Relaxed surfaces of RbIn2Te4 (Cmce)

Miller indices refer to the conventional cell with roughly a = 7.3 Å, b = 12.2 Å, c = 23.3 Å. A slab's termination, or an adsorbate's site, needn't be the most stable one. Unless it was free, the lattice is the bulk crystal's, which may come from another functional.

A (133) slab (32 In, 16 Rb and 64 Te atoms), relaxed in r2SCAN+rVV10 with the first 64 atoms held:
112
Lattice="12.5586 0 0 5.918 25.6497 0 0 0 31.441" pbc="T T F"
Te 10.079 3.493 12.321
In 11.084 16.649 12.31
Te 10.481 23.4 12.331
Te 9.41 18.924 12.406
Te 1.596 3.726 12.646
Te 2.667 8.203 12.572
In 13.552 10.477 12.667
Te 14.556 23.633 12.657
Rb 15.702 19.834 12.798
Te 6.527 25.558 12.856
In 7.884 23.026 13.271
In 7.48 3.341 13.367
Te 5.866 5.661 13.364
Te 3.568 13.829 13.357
Te 6.879 10.41 13.528
Te 10.955 10.011 13.565
Rb 12.134 6.554 13.796
In 14.196 15.931 13.882
In 4.28 9.719 14.327
Rb 6.343 19.096 14.414
Te 7.522 15.638 14.645
Te 11.597 15.24 14.682
Te 12.61 19.989 14.845
In 10.996 22.308 14.843
In 10.593 2.623 14.938
Te 14.908 11.821 14.853
Te 11.949 0.092 15.353
Rb 2.775 5.815 15.412
In 4.925 15.172 15.542
Te 3.92 2.017 15.552
Te 15.81 17.447 15.637
Te 16.88 21.923 15.563
Te 9.066 6.726 15.804
Te 7.996 2.25 15.878
In 7.393 9.001 15.899
Te 8.397 22.156 15.889
Rb 9.543 18.358 16.029
Te 12.927 24.082 16.088
In 14.284 21.55 16.503
In 1.321 1.865 16.598
Te 12.266 4.184 16.596
Te 9.968 12.352 16.588
Te 4.796 8.535 16.796
Te 13.279 8.934 16.759
Rb 5.975 5.077 17.027
In 8.037 14.454 17.114
In 10.68 8.242 17.559
Rb 12.743 17.62 17.645
Te 5.438 13.763 17.913
Te 13.921 14.162 17.876
Te 8.749 10.345 18.084
Te 6.451 18.512 18.077
In 4.838 20.832 18.074
In 4.434 1.147 18.17
Rb 9.175 4.339 18.643
Te 11.708 24.265 18.585
Te 10.32 0.54 18.784
In 11.325 13.696 18.774
Te 10.722 20.447 18.795
Te 9.651 15.971 18.869
Te 2.907 5.249 19.035
Te 1.837 0.773 19.11
In 13.792 7.524 19.131
Te 14.797 20.68 19.12
Rb 5.613 22.281 7.73
Te 7.211 18.586 8.143
Te 12.283 22.982 8.319
Te 15.398 20.426 9.004
Te 16.572 25.137 9.147
In 10.467 24.781 9.402
Te 7.824 24.905 9.429
In 4.802 18.737 9.511
Rb 9.107 21.317 9.556
Te 6.47 1.198 9.869
In 14.067 24.378 9.995
Te 9.624 15.265 10.188
In 7.79 17.419 10.644
Te 13.136 12.601 10.89
Rb 12.556 20.599 11.179
Te 13.674 17.068 11.384
Te 5.208 16.853 11.528
Te 8.304 13.247 11.573
Te 6.156 21.489 11.605
In 17.144 23.854 11.561
Rb 8.552 7.577 11.952
In 10.794 12.407 12.246
Te 5.683 1.29 12.517
In 4.156 3.696 12.518
In 8.162 20.478 18.923
Te 6.634 22.883 18.924
In 14.083 11.767 19.195
Rb 16.325 16.596 19.488
Te 6.162 2.685 19.836
In 7.733 0.319 19.88
Te 7.11 7.32 19.913
Te 4.014 10.927 19.868
Te 11.202 7.105 20.057
Rb 12.321 3.574 20.262
Te 11.74 11.573 20.551
In 4.528 6.755 20.797
Te 2.693 8.908 21.253
In 16.728 25.445 21.446
Te 5.847 22.975 21.572
Rb 3.211 2.856 21.885
In 7.516 5.437 21.93
Te 10.412 24.918 22.012
In 7.769 25.042 22.039
Te 14.223 24.686 22.294
Te 9.479 3.747 22.437
Te 12.594 1.191 23.122
Te 5.106 5.587 23.298
Rb 6.705 1.892 23.711

A (132) slab (32 In, 16 Rb and 64 Te atoms), relaxed in r2SCAN+rVV10 with the first 52 atoms held:
112
Lattice="12.5586 0 0 -0.2409 24.3883 0 0 0 30.8954" pbc="T T F"
Te 6.768 23.097 12.348
In 1.321 2.179 12.399
Rb 5.975 5.42 12.399
Te 2.238 21.162 12.406
In 10.68 8.627 12.506
Te 8.749 10.781 12.749
Te 9.651 16.461 12.781
In 11.325 14.194 12.988
Rb 3.384 17.416 13.049
In 8.125 20.642 13.095
In 4.434 1.675 14.052
Rb 9.175 4.902 14.098
In 1.234 8.124 14.159
Te 2.907 5.857 14.366
Te 3.809 11.537 14.399
In 1.879 13.69 14.641
Te 10.32 1.156 14.741
Rb 6.584 16.898 14.748
In 11.237 20.139 14.748
Te 5.55 23.609 14.799
Te 1.837 1.43 15.033
Te 7.12 8.171 15.021
Te 11.196 7.781 15.111
Te 0.292 17.84 15.058
Te 7.763 13.501 15.435
Te 6.107 3.442 15.488
Te 11.838 13.111 15.525
Te 4.563 19.853 15.513
Te 0.609 22.061 15.747
In 7.721 1.144 15.798
Rb 12.374 4.384 15.798
Te 8.638 20.127 15.805
In 4.521 7.592 15.905
Te 2.591 9.745 16.148
Te 3.492 15.426 16.18
In 5.166 13.158 16.387
Rb 9.784 16.38 16.448
In 1.966 19.607 16.494
In 10.833 0.64 17.451
Rb 3.016 3.867 17.497
In 7.634 7.089 17.558
Te 9.307 4.821 17.765
Te 10.209 10.502 17.798
In 8.278 12.655 18.04
Te 4.161 0.12 18.14
Rb 0.425 15.863 18.147
In 5.078 19.104 18.147
Te 11.949 22.574 18.198
Te 8.237 0.394 18.432
Te 0.961 7.136 18.42
Te 5.037 6.746 18.51
Te 6.692 16.805 18.457
Rb 5.843 19.184 7.7
Te -0.043 19.955 8.203
Te 7.46 15.525 8.589
Te 4.236 22.198 8.733
In 10.693 21.868 9.062
Te 8.048 21.987 9.058
Te 3.106 17.475 9.201
Te 0.026 23.995 9.253
Rb 9.33 18.429 9.6
In 1.725 21.581 9.681
In 5.05 15.847 9.931
Rb 2.282 6.251 10.434
Te 9.21 6.928 10.83
Te 9.944 12.532 10.987
Te 4.653 8.814 11.224
In 8.052 14.716 11.222
Te 3.891 2.195 11.347
Te 7.724 2.482 11.318
In 7.257 8.794 11.259
Rb 0.259 17.903 11.315
In 4.821 21.231 11.285
In 10.311 2.358 11.516
Te 0.706 9.385 11.742
Te 6.393 18.894 11.655
Te 11.994 0.056 11.856
Te 12.179 4.371 11.938
Te 1.363 14.456 11.999
Te 10.71 20.747 12.076
Te 5.475 14.257 12.181
Te 1.515 12.627 18.745
Te 7.008 21.141 18.749
Te -0.017 2.403 18.885
Te 5.66 12.007 18.868
In 8.588 18.748 19.072
In 1.566 0.067 19.239
Rb 6.271 3.284 19.162
Te 2.506 19.079 19.204
Te 11.179 18.753 19.255
In 10.91 6.551 19.394
Te 8.942 8.658 19.612
In 11.451 12.148 19.789
Te 9.728 14.327 19.756
Rb 4.033 15.055 20.104
In 1.818 10.587 20.523
In 1.573 6.09 20.946
In 4.437 24.063 20.859
Rb 9.538 2.943 20.955
Te 4.348 9.794 21.04
Te 3.307 3.864 21.227
Te 6.138 21.67 21.328
In 5.113 5.988 21.54
Te 10.66 23.704 21.487
In 8.018 23.825 21.514
Te 7.763 6.159 21.667
Te 1.903 23.583 21.829
Te 12.053 10.352 21.865
Te 11.591 5.743 22.01
Te 6.409 1.327 22.341
Rb 0.454 2.212 22.747
Te 3.238 7.782 22.671
